Relaxed surfaces of ScRh5Al7 (Imm2)

Miller indices refer to the conventional cell with roughly a = 5.3 Å, b = 8.7 Å, c = 8.4 Å. A slab's termination, or an adsorbate's site, needn't be the most stable one. Unless it was free, the lattice is the bulk crystal's, which may come from another functional.

A (101) slab (21 Al, 15 Rh and 3 Sc atoms), relaxed in PBEsol with the first 13 atoms held:
39
Lattice="6.626 0 0 0.8242 6.5746 0 0 0 27.2182" pbc="T T F"
Al 5.164 0.592 12.046
Sc 3.164 2.792 12.018
Rh 6.339 2.858 11.959
Al 1.229 5.05 12.046
Rh 3.624 5.934 11.959
Rh 0.838 0.739 13.21
Al 4.945 4.363 13.536
Al 3.159 0.429 14.191
Rh 5.245 1.892 14.243
Al 0.819 3.081 14.191
Rh 2.53 4.969 14.243
Al 6.69 5.904 15.023
Al 3.242 2.861 15.26
Al 2.664 0.462 7.547
Rh 5.239 1.377 7.502
Al 0.79 2.586 7.547
Rh 2.018 5.027 7.502
Sc 4.866 4.294 7.66
Rh 3.087 2.724 8.621
Al 7.001 6.178 8.889
Rh 3.841 0.346 9.733
Al 5.388 2.261 9.721
Rh 0.821 3.769 9.733
Al 2.914 5.065 9.721
Al 1.367 1.206 10.584
Al 5.385 4.752 10.704
Sc 1.039 0.917 16.513
Rh 4.139 1 16.499
Al 5.717 3.157 16.495
Rh 1.507 3.982 16.499
Al 3.844 5.28 16.495
Rh 6.2 5.471 17.644
Al 2.812 2.481 18.113
Al 5.243 1.152 18.738
Rh 6.905 2.963 18.707
Al 1.796 5.059 18.738
Rh 3.799 6.483 18.707
Al 4.789 4.226 19.191
Al 1.182 1.043 19.744

A (101) slab (42 Al, 30 Rh and 6 Sc atoms), relaxed in PBEsol with the first 30 atoms held:
78
Lattice="6.626 0 0 -1.6484 13.1491 0 0 0 28.4261" pbc="T T F"
Al 0.576 5.339 11.722
Al -0.248 11.913 11.722
Al 4.578 1.807 11.959
Al 3.754 8.382 11.959
Rh 2.8 0.64 13.167
Rh 5.515 3.717 13.167
Sc 2.34 3.783 13.226
Rh 1.976 7.215 13.167
Rh 4.691 10.291 13.167
Sc 1.515 10.357 13.226
Al 0.405 1.524 13.254
Al 4.34 5.983 13.254
Al -0.419 8.099 13.254
Al 3.515 12.557 13.254
Rh 0.013 5.835 14.418
Rh -0.811 12.41 14.418
Al 4.12 2.211 14.744
Al 3.296 8.786 14.744
Al -0.006 3.494 15.399
Al 2.334 6.145 15.399
Al -0.83 10.068 15.399
Al 1.51 12.72 15.399
Rh 1.706 1.606 15.451
Rh 4.42 4.683 15.451
Rh 0.881 8.181 15.451
Rh 3.596 11.257 15.451
Al 5.866 0.671 16.231
Al 5.042 7.245 16.231
Al 2.418 3.714 16.467
Al 1.594 10.288 16.467
Al -0.727 6.492 7.503
Rh 1.202 1.552 8.713
Rh 4.327 5.169 8.66
Al 1.861 6.143 8.74
Rh 0.394 8.214 8.66
Al -0.853 10.569 8.738
Rh 3.589 11.765 8.708
Al 1.018 12.691 8.75
Al -0.071 3.967 8.759
Sc 3.984 2.285 8.876
Sc 3.229 8.893 8.856
Rh 2.201 3.865 9.848
Rh 1.44 10.465 9.884
Al 6.186 0.387 10.08
Al 5.348 6.977 10.122
Al 2.088 1.53 10.947
Rh -0.055 2.767 10.918
Al 4.533 4.294 10.945
Rh 3.038 6.242 10.926
Al 1.286 8.095 10.935
Rh -0.823 9.364 10.936
Al 3.746 10.887 10.935
Rh 2.219 12.842 10.93
Al 2.956 1.282 17.716
Rh 0.645 2.569 17.715
Al 4.876 3.447 17.707
Rh 3.349 5.629 17.697
Sc 0.216 5.676 17.701
Al 2.199 7.891 17.712
Rh -0.155 9.139 17.674
Al 4.067 10.011 17.726
Rh 2.511 12.15 17.691
Sc -0.605 12.197 17.739
Rh 5.264 1.135 18.842
Rh 4.557 7.738 18.909
Al 1.961 4.107 19.291
Al 1.171 10.681 19.317
Rh 2.843 0.016 19.841
Rh -1.285 10.342 19.835
Rh 6.034 3.602 19.92
Rh 2.147 6.698 19.913
Al 0.159 8.135 19.936
Al 3.634 12.07 19.945
Al 0.856 1.414 19.957
Al 4.396 5.441 19.951
Al 3.836 2.322 20.377
Al 3.189 9.026 20.403
Al 0.331 5.551 20.908

A (010) slab (21 Al, 15 Rh and 3 Sc atoms), relaxed in PBEsol with the first 13 atoms held:
39
Lattice="5.3508 0 0 0 8.3726 0 0 0 26.6416" pbc="T T F"
Al 2.675 4.08 11.834
Al 2.675 0.096 12.191
Rh 1.355 6.307 12.475
Rh 3.995 6.307 12.475
Rh 1.32 2.12 12.756
Rh 4.031 2.12 12.756
Al 0 4.282 13.039
Al 0 8.266 13.396
Al 2.675 1.313 14.807
Al 0 2.298 14.807
Sc 2.675 4.132 14.807
Rh 0 6.104 14.807
Al 2.675 6.923 14.807
Al 0 0.097 7.595
Al 0 4.255 7.9
Rh 1.29 2.142 8.317
Rh 4.061 2.142 8.317
Al 2.675 0.103 8.402
Rh 1.297 6.403 8.417
Rh 4.054 6.403 8.417
Al 2.675 4.237 8.511
Rh 2.675 1.918 10.446
Al 0 5.531 10.436
Al 2.675 6.493 10.384
Al 0 2.787 10.486
Sc 0 8.359 10.493
Al 0 8.238 16.112
Al 0 4.312 16.511
Rh 1.341 2.179 16.869
Rh 4.009 2.179 16.869
Al 2.675 0.076 17.156
Rh 1.362 6.298 17.229
Rh 3.989 6.298 17.229
Al 2.675 4.099 17.872
Sc 0 0.027 18.89
Al 0 2.824 18.99
Rh 2.675 1.332 19.192
Al 0 5.506 19.169
Al 2.675 7.174 19.411

A (001) slab (21 Al, 15 Rh and 3 Sc atoms), relaxed in PBEsol with the first 13 atoms held:
39
Lattice="5.3508 0 0 0 8.7685 0 0 0 26.2415" pbc="T T F"
Al 2.675 1.768 11.636
Al 2.675 7 11.636
Sc 0 0 11.786
Al 0 2.973 11.838
Al 0 5.795 11.838
Al 2.675 4.384 13.181
Al 2.675 0 13.62
Rh 1.355 2.052 13.798
Rh 3.995 2.052 13.798
Rh 1.355 6.717 13.798
Rh 3.995 6.717 13.798
Rh 0 4.384 14.001
Al 0 0 14.605
Al 0 2.657 7.419
Al 0 6.111 7.419
Al 2.675 1.366 7.676
Sc 2.675 4.384 7.737
Al 2.675 7.403 7.676
Al 0 0 8.958
Al 0 4.384 9.455
Rh 1.325 2.33 9.608
Rh 4.025 2.33 9.608
Rh 1.325 6.439 9.608
Rh 4.025 6.439 9.608
Rh 2.675 0 9.876
Al 2.675 4.384 10.493
Al 2.675 1.47 15.933
Al 0 2.716 15.856
Al 0 6.052 15.856
Al 2.675 7.298 15.933
Sc 2.675 4.384 15.997
Rh 2.675 0 17.841
Al 0 0 17.852
Rh 1.356 2.356 17.857
Rh 3.995 2.356 17.857
Rh 1.356 6.412 17.857
Rh 3.995 6.412 17.857
Al 0 4.384 18.192
Al 2.675 4.384 18.732

A (121) slab (56 Al, 40 Rh and 8 Sc atoms), relaxed in PBEsol with the first 36 atoms held:
104
Lattice="9.9363 0 0 4.1735 12.5777 0 0 0 27.4728" pbc="T T F"
Al 7.76 1.856 11.913
Al 5.187 3.937 11.857
Al 9.847 8.144 11.913
Al 7.274 10.226 11.857
Al 9.786 3.768 12.022
Al 11.873 10.057 12.022
Al 11.458 5.766 12.545
Al 13.544 12.055 12.545
Rh 8.925 5.927 12.784
Rh 11.012 12.216 12.784
Sc 2.835 2.859 12.905
Sc 4.922 9.148 12.905
Rh 3.957 6.123 12.986
Rh 6.044 12.412 12.986
Al 4.403 0.068 13.153
Al 6.489 6.357 13.153
Rh 5.938 2.004 13.736
Rh 8.025 8.293 13.736
Al 7.76 3.823 13.936
Al 9.847 10.112 13.936
Al 10.397 1.771 13.963
Al 12.483 8.06 13.963
Rh 10.347 4.332 14.335
Rh 12.434 10.621 14.335
Rh 5.379 4.528 14.536
Rh 7.466 10.817 14.536
Al 8.069 0.705 15
Al 10.156 6.993 15
Al 2.792 4.912 15.056
Al 4.878 11.201 15.056
Al 2.731 0.535 15.165
Al 4.818 6.824 15.165
Al 4.403 2.534 15.688
Al 6.489 8.823 15.688
Rh 1.871 2.694 15.927
Rh 3.957 8.983 15.927
Al 4.508 8.671 7.626
Al 2.427 2.307 7.694
Al 9.785 4.038 7.788
Al 11.849 10.638 7.78
Rh 7.634 0.649 7.988
Rh 4.291 11.039 8.129
Rh 2.142 4.715 8.159
Rh 7.406 4.738 8.358
Rh 9.48 11.074 8.392
Al 4.936 0.782 8.509
Al 4.858 4.978 8.731
Al 6.824 6.986 8.689
Al 6.96 11.305 8.698
Al 10.185 0.884 8.827
Al 2.581 7.137 8.904
Al 6.53 2.635 9.299
Al 8.584 9.049 9.419
Rh 3.932 2.835 9.509
Rh 6 9.141 9.491
Rh 11.031 9.237 9.744
Rh 8.901 2.928 9.774
Sc 10.088 6.058 9.896
Al 1.552 3.338 10.097
Al 3.633 9.656 10.07
Sc 12.099 12.302 10.072
Rh 3.139 5.233 10.608
Rh 5.241 11.543 10.588
Al 2.851 0.758 10.743
Al 7.537 5.005 10.777
Al 4.931 7.048 10.794
Al 9.549 11.327 10.804
Rh 7.462 7.571 11.115
Rh 5.336 1.3 11.156
Rh 10.395 1.48 11.416
Rh 12.472 7.773 11.417
Sc 7.816 5.871 16.027
Sc 9.934 12.137 16.07
Rh 6.859 2.878 16.164
Rh 8.955 9.171 16.153
Al 9.344 3.131 16.277
Al 11.431 9.462 16.352
Rh 12.952 11.419 16.838
Rh 10.865 5.073 16.87
Al 0.736 0.557 16.98
Al 2.832 6.828 16.978
Al 7.52 11.172 17.042
Al 5.457 4.82 17.096
Rh 3.288 1.256 17.612
Rh 5.402 7.555 17.626
Rh 8.392 1.363 17.829
Rh 10.472 7.634 17.791
Al 2.997 3.868 17.933
Al 4.899 10.124 17.946
Al 5.735 1.699 18.085
Al 7.867 7.913 18.135
Al 7.743 3.586 18.468
Al 9.649 9.787 18.638
Rh 6.999 5.766 18.847
Al 11.584 11.859 18.808
Rh 9.132 12.079 18.798
Sc 10.524 2.524 18.911
Al 9.5 5.621 18.853
Sc 12.495 8.646 19.046
Rh 7.029 10.025 19.034
Rh 2.155 5.881 19.159
Rh 4.276 12.199 19.16
Al 4.528 6.035 19.363
Al 6.665 12.427 19.448

A (130) slab (56 Al, 40 Rh and 8 Sc atoms), relaxed in PBEsol:
104
Lattice="8.3726 0 0 0 18.2911 0 0 0 25.1603" pbc="T T F"
Al 5.589 16.446 7.619
Rh 1.919 11.378 7.723
Rh 6.117 2.061 7.76
Rh 3.122 16.831 7.818
Al 4.064 3.401 8.43
Al 8.236 12.669 8.417
Al 4.199 6.368 8.692
Al 2.968 9.446 8.71
Al 4.274 12.488 8.707
Rh 6.252 14.128 8.654
Al 0.129 3.346 8.803
Rh 6.203 4.659 8.827
Al 0.007 15.539 8.8
Al 7.169 0.177 8.904
Rh 2.156 4.882 8.905
Al 8.324 6.156 8.893
Sc 0.19 9.677 8.909
Rh 1.981 13.876 8.915
Sc 4.327 0.439 8.973
Al 5.64 9.474 8.992
Al 1.527 0.132 9.065
Al 4.082 15.225 9.334
Rh 2.003 7.394 9.594
Rh 2.296 2.375 9.836
Rh 6.453 11.653 9.761
Rh 6.263 7.186 9.86
Al 6.119 2.591 10.066
Al 1.907 11.795 10.077
Rh 6.292 16.339 10.072
Rh 1.931 16.182 10.258
Al 4.058 8.117 10.964
Al 0.135 1.86 11.244
Sc 4.178 4.88 11.243
Al 7.049 4.953 11.17
Al 0.083 7.978 11.209
Rh 2.057 9.623 11.174
Al 4.295 11.084 11.218
Rh 6.278 0.457 11.265
Al 1.389 4.941 11.3
Al 5.612 14.092 11.344
Al 8.263 17.246 11.297
Rh 6.251 9.434 11.435
Al 2.881 14.033 11.356
Sc 0.057 14.116 11.38
Al 4.288 17.141 11.511
Rh 2.085 0.233 11.6
Al 4.076 1.747 11.63
Al 8.262 10.93 11.562
Rh 2.195 7.185 12.334
Al 6.103 7.269 12.393
Rh 6.226 2.749 12.518
Rh 2.04 2.686 12.643
Rh 2.057 11.874 12.557
Rh 6.244 11.852 12.603
Al 1.917 16.457 12.767
Rh 6.381 16.54 12.826
Al 8.262 3.687 13.53
Rh 6.271 5.202 13.561
Al 0.102 6.584 13.649
Al 4.075 12.796 13.598
Rh 2.064 14.292 13.725
Al 1.426 9.633 13.816
Sc 4.243 9.61 13.781
Al 7.068 9.692 13.804
Al 5.575 0.493 13.86
Sc 8.364 0.555 13.917
Al 4.321 3.574 13.917
Rh 2.092 4.978 13.895
Al 4.077 6.48 13.863
Al 0.109 12.641 13.942
Al 2.863 0.482 13.99
Rh 6.243 14.102 13.987
Al 4.269 15.748 13.952
Al 8.244 15.609 14.196
Rh 6.118 7.544 14.902
Al 1.933 2.843 15.094
Rh 2.106 7.387 15.089
Al 6.093 11.931 15.084
Rh 6.482 3.059 15.324
Rh 2.077 16.54 15.301
Rh 2.266 12.073 15.4
Rh 6.19 16.332 15.566
Al 8.268 8.501 15.827
Al 5.713 5.302 16.095
Sc 0.14 4.995 16.188
Rh 6.167 9.85 16.245
Al 1.454 14.252 16.169
Rh 6.342 0.553 16.255
Rh 2.017 0.776 16.333
Al 2.982 5.258 16.256
Sc 4.376 14.048 16.251
Al 4.137 17.57 16.267
Al 4.315 2.089 16.357
Al 4.194 8.187 16.361
Rh 2.066 9.598 16.506
Al 0.087 11.238 16.454
Al 7.155 14.279 16.451
Al 0.013 17.358 16.468
Al 8.25 2.033 16.731
Al 4.05 11.056 16.744
Rh 7.309 6.895 17.342
Rh 1.931 3.374 17.4
Rh 6.105 12.348 17.438
Al 1.403 7.279 17.541

A (110) slab (21 Al, 15 Rh and 3 Sc atoms), relaxed in PBEsol with the first 13 atoms held:
39
Lattice="6.626 0 0 -1.3363 6.4899 0 0 0 27.3283" pbc="T T F"
Al 2.155 3.521 12.018
Al 6.5 0.24 12.204
Rh 2.174 1.155 12.939
Rh -0.045 2.702 12.881
Al 4.578 4.105 12.939
Rh 2.8 5.784 12.997
Al 0.405 5.208 13.674
Al 4.495 1.614 13.86
Rh 5.515 3.571 15.134
Al 0.576 1.401 15.222
Sc 2.34 3.564 15.222
Al 4.12 5.749 15.222
Rh 3.042 0.186 15.311
Al 4.38 1.655 7.733
Al 0.614 5.094 7.943
Al 0.281 2.419 8.087
Rh 2.179 0.985 8.454
Rh 5.074 3.915 8.497
Rh 2.881 5.851 8.568
Al 2.605 3.421 9.081
Al 5.218 6.429 9.164
Rh 0.925 1.859 10.537
Al -0.316 4.042 10.677
Rh 3.923 4.884 10.75
Al 1.381 6.189 10.749
Sc 4.55 1.853 10.754
Al 0.012 5.266 16.511
Al 4.393 1.969 16.747
Rh 0.141 2.886 17.439
Rh 4.516 4.463 17.541
Al 2.485 5.808 17.482
Rh 1.958 0.93 17.617
Al 2.482 3.239 18.43
Al 6.223 0.418 18.466
Al 5.118 2.857 19.445
Sc 0.413 4.944 19.403
Rh 3.111 5.286 19.748
Al 3.199 0.903 19.81
Rh 0.873 2.064 19.903

A (011) slab (14 Al, 10 Rh and 2 Sc atoms), relaxed in PBEsol with the first 10 atoms held:
26
Lattice="5.3508 0 0 2.6754 6.0619 0 0 0 25.8457" pbc="T T F"
Al 5.351 1.625 10.581
Al 2.675 5.038 10.795
Al 5.351 4.357 11.507
Al 2.675 2.357 11.56
Rh 1.32 0.337 12.34
Rh 4.031 0.337 12.34
Al 5.351 2.45 13.505
Al 2.675 4.398 13.509
Rh 2.675 1.884 14.098
Al 5.351 5.409 14.194
Al 5.351 3.744 7.447
Al 2.675 2.263 7.653
Al 2.675 5.069 8.021
Rh 5.351 1.375 8.121
Sc 2.675 0.195 9.486
Rh 4.006 3.441 9.524
Rh 6.695 3.441 9.524
Sc 5.351 0.482 15.603
Rh 4.015 3.746 15.584
Rh 6.687 3.746 15.584
Al 2.675 1.884 16.574
Al 5.351 5.298 16.909
Al 5.351 2.654 17.494
Al 2.675 4.624 17.624
Rh 1.3 0.684 18.163
Rh 4.051 0.684 18.163

A (100) slab (28 Al, 20 Rh and 4 Sc atoms), relaxed in PBEsol:
52
Lattice="8.3726 0 0 0 8.7685 0 0 0 25.6371" pbc="T T F"
Rh 6.055 2.835 7.761
Rh 6.055 5.934 7.761
Al 1.841 0 8.779
Al 8.203 1.811 8.801
Al 8.203 6.958 8.801
Rh 6.494 0 8.897
Al 4.396 1.389 8.897
Al 4.396 7.38 8.897
Sc 4.377 4.384 9.145
Al 1.434 4.384 9.162
Al 7.192 4.384 9.177
Rh 2.162 2.119 9.812
Rh 2.162 6.649 9.812
Rh 6.3 2.271 10.369
Rh 6.3 6.497 10.369
Al 2.899 0 11.308
Sc 0.02 0 11.419
Al 0.124 2.984 11.445
Al 0.124 5.784 11.445
Al 4.072 2.578 11.534
Rh 2.301 4.384 11.532
Al 4.072 6.191 11.534
Al 5.609 0 11.604
Al 6.028 4.384 11.626
Rh 1.988 1.931 12.616
Rh 1.988 6.837 12.616
Rh 6.174 2.453 13.021
Rh 6.174 6.315 13.021
Al 1.842 0 14.011
Al 1.422 4.384 14.033
Rh 6.488 0 14.105
Al 8.258 1.807 14.103
Al 8.258 6.962 14.103
Al 4.31 1.4 14.192
Sc 4.207 4.384 14.218
Al 4.31 7.368 14.192
Al 7.085 4.384 14.329
Rh 2.114 2.113 15.268
Rh 2.114 6.655 15.268
Rh 6.349 2.265 15.825
Rh 6.349 6.504 15.825
Sc 0.191 0 16.492
Al 3.006 0 16.461
Al 5.62 0 16.475
Al 0.21 2.995 16.741
Rh 2.308 4.384 16.74
Al 0.21 5.773 16.741
Al 4.017 2.573 16.836
Al 4.017 6.195 16.836
Al 6.028 4.384 16.858
Rh 1.869 1.549 17.876
Rh 1.869 7.219 17.876

A (031) slab (28 Al, 20 Rh and 4 Sc atoms), relaxed in PBEsol with the first 23 atoms held:
52
Lattice="5.3508 0 0 2.6754 13.3021 0 0 0 25.6134" pbc="T T F"
Rh 3.995 8.168 10.766
Rh 6.706 8.168 10.766
Al 5.351 6.07 10.9
Al 2.675 0.076 11.12
Rh 2.675 12.605 11.39
Rh 1.32 4.123 11.88
Rh 4.031 4.123 11.88
Al 5.351 1.809 12.01
Sc 5.351 10.743 12.04
Al 2.675 6.277 12.105
Al 2.675 9.012 12.644
Al 5.351 8.082 12.969
Al 2.675 2.397 13.081
Rh 1.355 0.263 13.525
Rh 3.995 0.263 13.525
Al 2.675 11.468 13.66
Al 5.351 5.474 13.88
Rh 2.675 4.7 14.15
Rh 3.995 9.52 14.64
Rh 6.706 9.52 14.64
Sc 5.351 2.838 14.799
Al 2.675 7.207 14.769
Al 5.351 11.674 14.864
Al 5.351 4.841 7.616
Al 2.675 10.608 7.729
Rh 1.377 2.792 8.133
Rh 3.974 2.792 8.133
Al 2.675 0.595 8.227
Al 2.675 7.959 8.518
Rh 5.351 7.01 8.634
Al 5.351 0.785 9.138
Al 5.351 9.663 9.129
Rh 4.084 11.952 9.186
Rh 6.618 11.952 9.186
Sc 2.675 5.222 9.271
Al 5.351 3.526 9.922
Al 2.675 2.637 10.278
Al 2.675 10.316 10.422
Al 2.675 1.23 15.365
Al 5.351 0.147 15.752
Al 5.351 7.869 15.853
Rh 1.337 5.765 16.354
Rh 4.014 5.765 16.354
Al 2.675 3.671 16.529
Al 2.675 10.723 16.557
Rh 5.351 10.411 16.951
Rh 1.29 1.721 17.233
Rh 4.061 1.721 17.233
Al 5.351 3.933 17.485
Sc 2.675 7.88 17.462
Al 5.351 12.799 17.499
Al 5.351 6.782 18.219

A (103) slab (35 Al, 25 Rh and 5 Sc atoms), relaxed in PBEsol with the first 22 atoms held:
65
Lattice="8.7685 0 0 4.3842 9.0523 0 0 0 26.4656" pbc="T T F"
Al 2.616 2.852 11.54
Al 6.153 2.852 11.54
Rh 6.717 7.331 11.592
Rh 10.82 7.331 11.592
Rh 4.384 8.439 12.399
Rh 2.333 0.683 12.846
Rh 6.436 0.683 12.846
Al 8.768 2.138 12.91
Sc 4.384 5.155 12.91
Al 8.768 8.16 12.935
Al 7.357 5.131 12.956
Al 10.18 5.131 12.956
Al 4.384 1.935 13.299
Al 6.153 7.597 14.014
Al 11.384 7.597 14.014
Rh 2.333 3.023 14.067
Rh 6.436 3.023 14.067
Rh 8.768 4.131 14.873
Rh 6.436 5.427 15.32
Rh 11.101 5.427 15.32
Sc 8.768 0.847 15.385
Al 8.768 6.882 15.384
Al 4.384 8.023 7.922
Rh 2.054 0.201 8.089
Rh 6.715 0.201 8.089
Al 8.768 1.719 8.071
Al 4.384 1.94 8.059
Al 3.05 4.648 8.172
Al 5.718 4.648 8.172
Sc 8.768 4.928 8.301
Rh 8.768 8.175 8.338
Al 6.677 7.045 8.991
Al 10.86 7.045 8.991
Rh 2.136 2.584 9.075
Rh 6.632 2.584 9.075
Rh 4.384 3.925 10.215
Al 8.768 3.168 10.447
Rh 6.962 4.955 10.397
Rh 10.575 4.955 10.397
Al 1.391 0.427 10.484
Al 7.377 0.427 10.484
Sc 4.384 0.534 10.482
Al 4.384 6.534 10.517
Al 8.768 6.671 10.569
Al 2.92 0.925 15.435
Al 5.849 0.925 15.435
Al 4.384 3.863 15.428
Al 4.384 6.72 15.743
Al 1.658 3.246 16.488
Al 7.111 3.246 16.488
Rh 6.523 7.827 16.464
Rh 11.014 7.827 16.464
Rh 4.384 0.227 17.31
Rh 1.772 1.098 17.809
Rh 6.997 1.098 17.809
Sc 8.768 5.329 17.852
Al 2.955 5.78 17.865
Al 5.813 5.78 17.865
Al 4.384 8.412 17.919
Al 4.384 2.505 18.145
Rh 2.127 3.716 18.757
Rh 6.642 3.716 18.757
Al 7.291 8.065 18.806
Al 10.246 8.065 18.806
Al 8.768 2.475 18.851
